Relaxed structures from a DFT study of interstitial H near the interface of pseudomorphic Ge on Si(001)

They can include metastable forms and reference structures, such as a clean host or a free molecule. Learned potentials proposed many of the starting structures, and made any amorphous part.

A periodic cell (Ge120HSi120, charge +1), relaxed in HSE06:
241
Lattice="12.174 0 0 0 12.174 0 0 0 33.8162" pbc="T T T"
Ge 7.911 0.609 0.702
Ge 11.563 1.826 0.703
Ge 3.042 3.043 0.703
Ge 6.694 4.261 0.703
Ge 10.346 5.479 0.703
Ge 1.824 6.696 0.703
Ge 5.476 7.913 0.703
Ge 9.128 9.131 0.703
Ge 0.607 10.348 0.703
Ge 4.259 11.565 0.703
Ge 0 0 2.166
Ge 3.652 1.218 2.167
Ge 7.304 2.435 2.166
Ge 10.956 3.653 2.166
Ge 2.435 4.87 2.166
Ge 6.087 6.088 2.166
Ge 9.739 7.305 2.166
Ge 1.217 8.523 2.166
Ge 4.869 9.74 2.167
Ge 8.522 10.958 2.166
Ge 1.826 0.609 3.625
Ge 5.478 1.827 3.624
Ge 9.131 3.045 3.624
Ge 0.61 4.26 3.623
Ge 4.261 5.479 3.624
Ge 7.914 6.697 3.623
Ge 11.566 7.914 3.624
Ge 3.044 9.131 3.624
Ge 6.697 10.351 3.623
Ge 10.349 11.566 3.624
Ge 6.089 0.002 5.085
Ge 9.742 1.219 5.084
Ge 1.219 2.436 5.085
Ge 4.872 3.654 5.084
Ge 8.523 4.871 5.084
Ge 0.004 6.087 5.082
Ge 3.654 7.305 5.085
Ge 7.309 8.525 5.082
Ge 10.959 9.741 5.084
Ge 2.437 10.958 5.085
Ge 7.916 0.611 6.543
Ge 11.567 1.827 6.545
Ge 3.046 3.045 6.543
Ge 6.698 4.263 6.544
Ge 10.353 5.477 6.54
Ge 1.828 6.696 6.544
Ge 5.483 7.918 6.539
Ge 9.134 9.132 6.543
Ge 0.611 10.349 6.544
Ge 4.263 11.567 6.545
Ge 0.003 0.001 8.005
Ge 3.657 1.221 8.005
Ge 7.31 2.438 8.004
Ge 10.959 3.654 8.006
Ge 2.437 4.87 8.005
Ge 6.094 6.095 8
Ge 9.749 7.304 7.999
Ge 1.222 8.523 8.005
Ge 4.876 9.741 8.005
Ge 8.527 10.96 8.002
Ge 1.829 0.614 9.463
Ge 5.484 1.83 9.463
Ge 9.134 3.046 9.468
Ge 0.61 4.262 9.466
Ge 4.266 5.49 9.455
Ge 7.927 6.691 9.456
Ge 11.571 7.913 9.464
Ge 3.049 9.131 9.464
Ge 6.704 10.349 9.463
Ge 10.351 11.568 9.465
Ge 6.098 0.004 10.922
Ge 9.743 1.218 10.928
Ge 1.218 2.437 10.928
Ge 4.886 3.669 10.911
Ge 8.527 4.872 10.931
Ge 0.003 6.088 10.929
Ge 3.654 7.306 10.928
Ge 7.327 8.52 10.912
Ge 10.958 9.739 10.923
Ge 2.444 10.961 10.919
Ge 7.918 0.611 12.391
Ge 11.565 1.83 12.392
Ge 3.054 3.077 12.36
Ge 6.7 4.264 12.391
Ge 10.354 5.479 12.392
Ge 1.827 6.695 12.394
Ge 5.506 7.895 12.361
Ge 9.139 9.13 12.392
Ge 0.616 10.351 12.374
Ge 4.269 11.57 12.379
Ge 3.692 1.259 13.807
Ge 1.204 8.53 13.843
Ge 4.924 9.733 13.808
Ge 12.17 12.163 13.842
Ge 7.316 2.439 13.852
Ge 10.958 3.654 13.857
Ge 2.436 4.872 13.859
Ge 6.091 6.088 13.856
Ge 9.742 7.304 13.856
Ge 8.534 10.959 13.851
Ge 1.833 0.702 15.24
Ge 3.1 9.06 15.241
Ge 5.489 1.842 15.314
Ge 9.133 3.051 15.318
Ge 0.608 4.258 15.318
Ge 4.262 5.48 15.318
Ge 7.916 6.692 15.319
Ge 11.57 7.901 15.323
Ge 6.711 10.345 15.316
Ge 10.351 11.579 15.323
Ge 2.808 11.082 16.505
Ge 6.125 0.015 16.772
Ge 9.739 1.227 16.786
Ge 1.22 2.444 16.803
Ge 4.873 3.658 16.788
Ge 8.516 4.869 16.79
Ge 12.161 6.075 16.792
Ge 3.645 7.293 16.802
Ge 7.278 8.508 16.784
Ge 10.871 9.71 16.772
H 1.452 10.636 17.385
Si 7.928 0.617 18.204
Si 11.557 1.831 18.192
Si 3.049 3.054 18.195
Si 6.694 4.261 18.198
Si 10.337 5.473 18.2
Si 1.809 6.684 18.191
Si 5.468 7.902 18.2
Si 9.078 9.112 18.212
Si 4.333 11.591 18.239
Si 0.335 10.258 18.396
Si 12.132 0.043 19.608
Si 3.641 1.235 19.559
Si 7.297 2.437 19.555
Si 10.95 3.652 19.556
Si 2.429 4.87 19.557
Si 6.08 6.08 19.556
Si 9.724 7.293 19.558
Si 1.208 8.463 19.608
Si 4.865 9.72 19.559
Si 8.504 10.955 19.557
Si 1.826 0.605 20.926
Si 5.474 1.827 20.918
Si 9.122 3.042 20.915
Si 0.601 4.258 20.913
Si 4.254 5.477 20.915
Si 7.901 6.69 20.919
Si 11.533 7.891 20.944
Si 3.039 9.134 20.927
Si 6.683 10.347 20.922
Si 10.309 11.565 20.944
Si 6.074 0 22.276
Si 9.717 1.225 22.289
Si 1.21 2.436 22.275
Si 4.861 3.652 22.274
Si 8.512 4.865 22.275
Si 12.162 6.069 22.289
Si 3.646 7.3 22.276
Si 7.296 8.518 22.274
Si 10.944 9.735 22.285
Si 2.425 10.955 22.284
Si 7.895 0.608 23.64
Si 11.557 1.824 23.632
Si 3.036 3.042 23.631
Si 6.686 4.258 23.631
Si 10.333 5.469 23.639
Si 1.818 6.693 23.632
Si 5.471 7.911 23.632
Si 9.117 9.127 23.637
Si 0.598 10.345 23.636
Si 4.253 11.565 23.636
Si 12.165 -0.001 24.989
Si 3.643 1.217 24.99
Si 7.292 2.435 24.993
Si 10.948 3.646 24.993
Si 2.428 4.868 24.988
Si 6.08 6.084 24.987
Si 9.73 7.3 24.99
Si 1.21 8.518 24.989
Si 4.862 9.737 24.989
Si 8.511 10.955 24.991
Si 1.818 0.607 26.344
Si 5.468 1.825 26.347
Si 9.121 3.039 26.346
Si 0.602 4.259 26.344
Si 4.254 5.477 26.343
Si 7.905 6.693 26.345
Si 11.557 7.911 26.344
Si 3.036 9.129 26.344
Si 6.687 10.346 26.346
Si 10.339 11.563 26.344
Si 9.732 1.215 27.701
Si 1.211 2.434 27.7
Si 4.862 3.652 27.701
Si 8.515 4.867 27.7
Si 12.168 6.085 27.699
Si 3.646 7.303 27.699
Si 7.298 8.52 27.7
Si 10.95 9.738 27.699
Si 2.428 10.955 27.699
Si 6.08 12.173 27.701
Si 7.906 0.606 29.056
Si 11.559 1.825 29.055
Si 3.037 3.043 29.056
Si 6.69 4.259 29.055
Si 10.342 5.477 29.054
Si 1.82 6.695 29.054
Si 5.472 7.912 29.055
Si 9.124 9.129 29.054
Si 0.603 10.347 29.054
Si 4.254 11.564 29.055
Si 12.17 -0.001 30.41
Si 3.647 1.217 30.41
Si 7.3 2.434 30.41
Si 10.952 3.652 30.41
Si 2.43 4.869 30.41
Si 6.082 6.086 30.41
Si 9.735 7.304 30.41
Si 1.213 8.521 30.409
Si 4.865 9.738 30.41
Si 8.517 10.955 30.41
Si 1.822 0.608 31.766
Si 5.474 1.825 31.766
Si 9.127 3.043 31.766
Si 0.604 4.261 31.766
Si 4.257 5.478 31.766
Si 7.909 6.695 31.766
Si 11.561 7.913 31.765
Si 3.039 9.13 31.766
Si 6.691 10.347 31.766
Si 10.344 11.565 31.765
Si 6.084 0 33.117
Si 9.737 1.217 33.116
Si 1.215 2.435 33.117
Si 4.867 3.652 33.117
Si 8.519 4.869 33.117
Si 12.171 6.087 33.117
Si 3.65 7.304 33.117
Si 7.302 8.521 33.117
Si 10.954 9.739 33.117
Si 2.432 10.956 33.117

A periodic cell (Ge120HSi120, charge +1), relaxed in HSE06:
241
Lattice="12.174 0 0 0 12.174 0 0 0 33.8162" pbc="T T T"
Ge 7.913 0.61 0.702
Ge 11.565 1.827 0.702
Ge 3.043 3.045 0.702
Ge 6.695 4.262 0.702
Ge 10.347 5.48 0.702
Ge 1.825 6.697 0.702
Ge 5.478 7.914 0.702
Ge 9.13 9.132 0.702
Ge 0.608 10.349 0.702
Ge 4.261 11.567 0.702
Ge 0 0.001 2.165
Ge 3.652 1.218 2.166
Ge 7.304 2.436 2.165
Ge 10.957 3.653 2.165
Ge 2.435 4.87 2.165
Ge 6.087 6.088 2.166
Ge 9.739 7.306 2.166
Ge 1.217 8.523 2.166
Ge 4.869 9.74 2.165
Ge 8.521 10.957 2.166
Ge 1.826 0.607 3.623
Ge 5.479 1.825 3.623
Ge 9.131 3.042 3.623
Ge 0.61 4.26 3.623
Ge 4.261 5.478 3.623
Ge 7.914 6.695 3.623
Ge 11.566 7.912 3.624
Ge 3.044 9.13 3.624
Ge 6.696 10.346 3.623
Ge 10.348 11.564 3.623
Ge 9.739 1.216 5.083
Ge 1.218 2.433 5.083
Ge 4.87 3.651 5.083
Ge 8.523 4.868 5.083
Ge 0.002 6.085 5.083
Ge 3.653 7.303 5.084
Ge 7.305 8.52 5.084
Ge 10.957 9.738 5.084
Ge 2.435 10.955 5.084
Ge 6.086 12.172 5.083
Ge 7.913 0.604 6.541
Ge 11.566 1.822 6.542
Ge 3.045 3.04 6.543
Ge 6.697 4.258 6.542
Ge 10.351 5.473 6.541
Ge 1.828 6.693 6.544
Ge 5.48 7.91 6.543
Ge 9.131 9.127 6.543
Ge 0.61 10.344 6.544
Ge 4.261 11.563 6.544
Ge 3.654 1.214 8.005
Ge 7.303 2.429 8.001
Ge 10.958 3.647 8.003
Ge 2.437 4.865 8.003
Ge 6.089 6.083 8.004
Ge 9.743 7.299 8
Ge 1.219 8.518 8.005
Ge 4.871 9.736 8.003
Ge 8.522 10.953 8.004
Ge 0.001 12.17 8.004
Ge 1.827 0.604 9.464
Ge 5.48 1.822 9.465
Ge 9.13 3.033 9.458
Ge 0.611 4.254 9.461
Ge 4.264 5.471 9.463
Ge 7.919 6.688 9.46
Ge 11.567 7.906 9.463
Ge 3.046 9.125 9.463
Ge 6.696 10.345 9.464
Ge 10.349 11.56 9.463
Ge 9.739 1.21 10.924
Ge 1.22 2.43 10.925
Ge 4.872 3.647 10.928
Ge 8.519 4.856 10.918
Ge 0.001 6.078 10.922
Ge 3.656 7.297 10.922
Ge 7.314 8.516 10.918
Ge 10.956 9.732 10.924
Ge 2.44 10.952 10.923
Ge 6.088 12.171 10.927
Ge 7.915 0.604 12.388
Ge 11.565 1.823 12.381
Ge 3.044 3.039 12.387
Ge 6.698 4.254 12.389
Ge 10.347 5.457 12.374
Ge 1.83 6.683 12.38
Ge 5.492 7.898 12.373
Ge 9.132 9.127 12.387
Ge 0.612 10.338 12.379
Ge 4.262 11.562 12.387
Ge 10.956 3.642 13.85
Ge 6.09 6.081 13.85
Ge 9.724 7.279 13.826
Ge 1.222 8.511 13.836
Ge 4.898 9.729 13.826
Ge 0.003 12.167 13.835
Ge 3.656 1.215 13.852
Ge 7.305 2.428 13.852
Ge 2.437 4.863 13.851
Ge 8.521 10.953 13.853
Ge 1.817 0.609 15.3
Ge 5.479 1.823 15.314
Ge 9.13 3.041 15.312
Ge 0.61 4.247 15.307
Ge 4.266 5.466 15.308
Ge 7.913 6.69 15.313
Ge 11.564 7.861 15.269
Ge 3.078 9.089 15.27
Ge 6.698 10.345 15.316
Ge 10.355 11.575 15.301
Ge 10.902 9.686 16.711
Ge 2.512 10.945 16.711
Ge 9.725 1.211 16.783
Ge 1.232 2.431 16.784
Ge 4.876 3.648 16.78
Ge 8.519 4.866 16.782
Ge 0 6.07 16.779
Ge 3.666 7.29 16.778
Ge 7.305 8.519 16.78
Ge 6.085 12.173 16.78
Si 0.718 10.022 17.938
Si 7.901 0.62 18.193
Si 11.534 1.915 18.168
Si 3.053 3.04 18.188
Si 6.695 4.265 18.191
Si 10.336 5.504 18.185
Si 1.842 6.653 18.175
Si 5.483 7.908 18.189
Si 9.123 9.133 18.198
Si 4.269 11.557 18.2
H 0.295 11.296 18.798
Si 3.659 1.22 19.538
Si 7.299 2.444 19.549
Si 6.087 6.088 19.547
Si 9.728 7.314 19.549
Si 4.879 9.732 19.545
Si 8.51 10.97 19.537
Si 10.937 3.705 19.563
Si 2.444 4.852 19.552
Si 1.244 8.446 19.575
Si 12.072 0.306 19.771
Si 5.477 1.831 20.91
Si 9.117 3.059 20.913
Si 0.608 4.278 20.912
Si 4.263 5.484 20.908
Si 7.907 6.702 20.91
Si 11.55 7.917 20.909
Si 3.057 9.138 20.908
Si 6.696 10.352 20.91
Si 1.874 0.653 20.966
Si 10.282 11.574 20.966
Si 6.084 0.005 22.266
Si 9.713 1.252 22.301
Si 1.217 2.476 22.302
Si 4.868 3.66 22.268
Si 8.516 4.882 22.273
Si 12.173 6.1 22.274
Si 3.652 7.309 22.27
Si 7.303 8.527 22.267
Si 10.963 9.742 22.279
Si 2.429 10.952 22.277
Si 7.892 0.62 23.644
Si 11.56 1.838 23.64
Si 3.053 3.066 23.644
Si 6.691 4.27 23.628
Si 10.345 5.487 23.627
Si 1.826 6.708 23.628
Si 5.477 7.921 23.626
Si 9.127 9.136 23.627
Si 0.606 10.356 23.638
Si 4.26 11.571 23.626
Si 12.171 0.01 24.99
Si 3.649 1.224 24.985
Si 7.294 2.449 24.994
Si 10.952 3.666 24.991
Si 2.434 4.888 24.994
Si 6.083 6.096 24.984
Si 9.738 7.311 24.985
Si 1.217 8.528 24.989
Si 4.867 9.745 24.984
Si 8.52 10.963 24.985
Si 1.825 0.617 26.343
Si 5.471 1.834 26.346
Si 9.126 3.052 26.344
Si 0.607 4.271 26.344
Si 4.261 5.491 26.346
Si 7.91 6.703 26.34
Si 11.563 7.92 26.342
Si 3.043 9.139 26.343
Si 6.693 10.354 26.34
Si 10.344 11.572 26.343
Si 6.085 0.006 27.697
Si 9.736 1.225 27.698
Si 1.215 2.443 27.698
Si 4.864 3.661 27.7
Si 8.518 4.878 27.698
Si 12.172 6.095 27.7
Si 3.651 7.314 27.701
Si 7.302 8.528 27.697
Si 10.955 9.746 27.698
Si 2.433 10.964 27.698
Si 7.911 0.614 29.053
Si 11.563 1.832 29.052
Si 3.04 3.05 29.055
Si 6.693 4.267 29.053
Si 10.345 5.484 29.053
Si 1.824 6.703 29.054
Si 5.478 7.92 29.055
Si 9.128 9.136 29.052
Si 0.607 10.354 29.053
Si 4.26 11.571 29.053
Si 12.172 0.005 30.408
Si 3.651 1.223 30.408
Si 7.303 2.44 30.408
Si 10.955 3.657 30.408
Si 2.432 4.876 30.41
Si 6.085 6.092 30.409
Si 9.737 7.31 30.409
Si 1.216 8.528 30.409
Si 4.869 9.745 30.41
Si 8.52 10.961 30.408
Si 1.825 0.612 31.764
Si 5.477 1.83 31.764
Si 9.129 3.047 31.764
Si 0.607 4.265 31.765
Si 4.259 5.482 31.765
Si 7.912 6.699 31.765
Si 11.564 7.917 31.765
Si 3.043 9.134 31.765
Si 6.695 10.352 31.765
Si 10.347 11.569 31.764
Si 6.086 0.004 33.116
Si 9.738 1.22 33.115
Si 1.216 2.438 33.115
Si 4.869 3.655 33.115
Si 8.521 4.873 33.116
Si 12.172 6.09 33.116
Si 3.651 7.308 33.116
Si 7.303 8.525 33.116
Si 10.956 9.743 33.116
Si 2.434 10.96 33.116

A periodic cell (Ge120HSi120, net moment 1 μB), relaxed in HSE06:
241
Lattice="12.174 0 0 0 12.174 0 0 0 33.8162" pbc="T T T"
Ge 7.917 0.612 0.703
Ge 11.569 1.828 0.702
Ge 3.046 3.045 0.7
Ge 6.698 4.263 0.701
Ge 10.351 5.48 0.702
Ge 1.83 6.697 0.702
Ge 5.481 7.915 0.701
Ge 9.134 9.133 0.702
Ge 0.612 10.35 0.702
Ge 4.264 11.567 0.701
Ge -0.001 0 2.166
Ge 3.651 1.218 2.165
Ge 7.304 2.436 2.167
Ge 10.956 3.653 2.166
Ge 2.434 4.869 2.166
Ge 6.086 6.088 2.166
Ge 9.738 7.305 2.166
Ge 1.217 8.522 2.165
Ge 4.868 9.74 2.165
Ge 8.521 10.958 2.166
Ge 1.824 0.609 3.624
Ge 5.476 1.826 3.624
Ge 9.129 3.044 3.625
Ge 0.607 4.262 3.624
Ge 4.259 5.478 3.624
Ge 7.911 6.696 3.624
Ge 11.563 7.914 3.624
Ge 3.042 9.131 3.623
Ge 6.694 10.347 3.623
Ge 10.346 11.566 3.624
Ge 9.734 1.217 5.086
Ge 1.212 2.434 5.085
Ge 4.864 3.651 5.085
Ge 8.517 4.869 5.085
Ge 12.167 6.087 5.084
Ge 3.647 7.304 5.084
Ge 7.299 8.521 5.085
Ge 10.952 9.739 5.086
Ge 2.429 10.956 5.084
Ge 6.081 12.172 5.083
Ge 7.906 0.605 6.543
Ge 11.559 1.825 6.545
Ge 3.037 3.043 6.544
Ge 6.689 4.259 6.544
Ge 10.342 5.478 6.545
Ge 1.818 6.697 6.543
Ge 5.472 7.912 6.544
Ge 9.124 9.13 6.545
Ge 0.603 10.348 6.546
Ge 4.254 11.564 6.544
Ge 3.641 1.215 8.006
Ge 7.292 2.429 8.002
Ge 10.947 3.65 8.007
Ge 2.422 4.869 8.002
Ge 6.078 6.085 8.005
Ge 9.73 7.302 8.007
Ge 1.209 8.521 8.007
Ge 4.859 9.736 8.005
Ge 8.512 10.954 8.007
Ge 12.164 12.172 8.007
Ge 1.815 0.607 9.468
Ge 5.466 1.824 9.466
Ge 9.117 3.035 9.46
Ge 0.599 4.259 9.467
Ge 4.246 5.48 9.46
Ge 7.902 6.693 9.466
Ge 11.556 7.911 9.466
Ge 3.034 9.129 9.468
Ge 6.684 10.345 9.465
Ge 10.338 11.563 9.468
Ge 9.724 1.214 10.928
Ge 1.203 2.432 10.929
Ge 4.846 3.652 10.919
Ge 8.503 4.858 10.919
Ge 12.163 6.085 10.928
Ge 3.641 7.301 10.929
Ge 7.289 8.518 10.927
Ge 10.944 9.735 10.929
Ge 2.422 10.954 10.93
Ge 6.072 12.17 10.926
Ge 7.895 0.606 12.386
Ge 11.55 1.823 12.389
Ge 3.028 3.041 12.39
Ge 6.668 4.265 12.376
Ge 10.331 5.462 12.375
Ge 1.815 6.692 12.39
Ge 5.464 7.911 12.393
Ge 9.114 9.126 12.386
Ge 0.596 10.342 12.389
Ge 4.247 11.563 12.391
Ge 7.266 2.438 13.83
Ge 10.941 3.648 13.85
Ge 9.712 7.282 13.828
Ge 8.503 10.952 13.847
Ge 12.155 12.167 13.847
Ge 3.637 1.215 13.852
Ge 2.419 4.865 13.855
Ge 6.07 6.083 13.853
Ge 1.205 8.516 13.851
Ge 4.854 9.737 13.855
Ge 1.808 0.604 15.306
Ge 5.46 1.825 15.314
Ge 9.087 3.055 15.277
Ge 0.595 4.254 15.316
Ge 4.245 5.475 15.316
Ge 7.898 6.691 15.311
Ge 11.538 7.878 15.278
Ge 3.029 9.129 15.317
Ge 6.681 10.347 15.315
Ge 10.329 11.559 15.303
Ge 9.681 1.227 16.732
Ge 10.913 9.695 16.734
Ge 6.067 -0.001 16.782
Ge 1.21 2.425 16.78
Ge 4.858 3.65 16.784
Ge 8.511 4.867 16.777
Ge 12.163 6.083 16.78
Ge 3.639 7.302 16.782
Ge 7.287 8.516 16.778
Ge 2.418 10.961 16.779
Si 11.495 1.86 18.117
Si 0.568 10.28 18.117
Si 7.897 0.608 18.185
Si 3.032 3.045 18.193
Si 6.69 4.26 18.188
Si 10.34 5.474 18.185
Si 1.815 6.695 18.188
Si 5.465 7.909 18.187
Si 9.112 9.12 18.183
Si 4.244 11.559 18.192
Si 11.827 12.06 19.281
Si 3.736 1.247 19.539
Si 7.335 2.446 19.54
Si 10.964 3.654 19.544
Si 2.441 4.877 19.544
Si 6.085 6.087 19.542
Si 9.729 7.299 19.538
Si 1.198 8.518 19.545
Si 4.846 9.73 19.542
Si 8.469 10.938 19.533
H 0.914 0.306 20.218
Si 5.529 1.845 20.913
Si 9.149 3.052 20.903
Si 0.621 4.265 20.898
Si 4.266 5.483 20.907
Si 7.91 6.695 20.903
Si 11.553 7.906 20.901
Si 3.029 9.128 20.899
Si 6.66 10.337 20.905
Si 10.262 11.537 20.909
Si 2.171 0.724 21.168
Si 6.096 0.001 22.265
Si 9.749 1.224 22.258
Si 1.246 2.502 22.33
Si 4.882 3.662 22.267
Si 8.53 4.873 22.263
Si 0.006 6.088 22.262
Si 3.656 7.309 22.263
Si 7.305 8.523 22.261
Si 10.962 9.736 22.258
Si 2.493 10.92 22.33
Si 7.927 0.609 23.62
Si 11.574 1.824 23.623
Si 6.707 4.267 23.624
Si 10.356 5.48 23.62
Si 1.832 6.701 23.622
Si 5.485 7.916 23.624
Si 9.136 9.132 23.618
Si 0.61 10.355 23.623
Si 3.076 3.08 23.661
Si 4.305 11.558 23.662
Si 0.013 0.005 24.984
Si 3.666 1.224 24.989
Si 7.314 2.436 24.977
Si 10.966 3.655 24.978
Si 2.457 4.899 25.008
Si 6.097 6.093 24.982
Si 9.749 7.308 24.977
Si 1.227 8.528 24.978
Si 4.905 9.732 25.009
Si 8.536 10.958 24.979
Si 1.839 0.615 26.341
Si 5.492 1.83 26.343
Si 9.14 3.046 26.335
Si 0.619 4.267 26.338
Si 7.925 6.701 26.337
Si 11.575 7.917 26.335
Si 3.056 9.135 26.339
Si 10.359 11.568 26.337
Si 4.281 5.498 26.357
Si 6.725 10.346 26.355
Si 6.1 0.003 27.697
Si 9.748 1.22 27.692
Si 1.226 2.44 27.694
Si 4.881 3.658 27.697
Si 8.531 4.872 27.692
Si 0.008 6.091 27.693
Si 3.666 7.319 27.706
Si 7.326 8.521 27.706
Si 10.968 9.742 27.694
Si 2.446 10.961 27.694
Si 11.574 1.829 29.049
Si 3.052 3.048 29.049
Si 10.356 5.482 29.049
Si 1.835 6.7 29.05
Si 0.619 10.351 29.049
Si 7.924 0.613 29.052
Si 6.706 4.266 29.051
Si 5.492 7.923 29.058
Si 9.148 9.132 29.058
Si 4.272 11.569 29.05
Si 0.007 0.003 30.405
Si 3.659 1.221 30.405
Si 7.313 2.439 30.407
Si 10.963 3.655 30.405
Si 2.441 4.873 30.406
Si 6.095 6.091 30.408
Si 9.75 7.305 30.411
Si 1.225 8.524 30.407
Si 4.879 9.747 30.412
Si 8.531 10.96 30.408
Si 1.833 0.611 31.762
Si 5.485 1.829 31.762
Si 9.137 3.047 31.764
Si 0.615 4.263 31.762
Si 4.267 5.481 31.762
Si 7.92 6.699 31.765
Si 11.574 7.915 31.766
Si 3.05 9.133 31.763
Si 6.704 10.354 31.766
Si 10.356 11.568 31.764
Si 6.092 0.004 33.116
Si 9.744 1.22 33.115
Si 1.221 2.436 33.113
Si 4.873 3.654 33.114
Si 8.526 4.872 33.115
Si 0.005 6.087 33.116
Si 3.656 7.306 33.114
Si 7.309 8.524 33.115
Si 10.961 9.741 33.115
Si 2.438 10.959 33.114
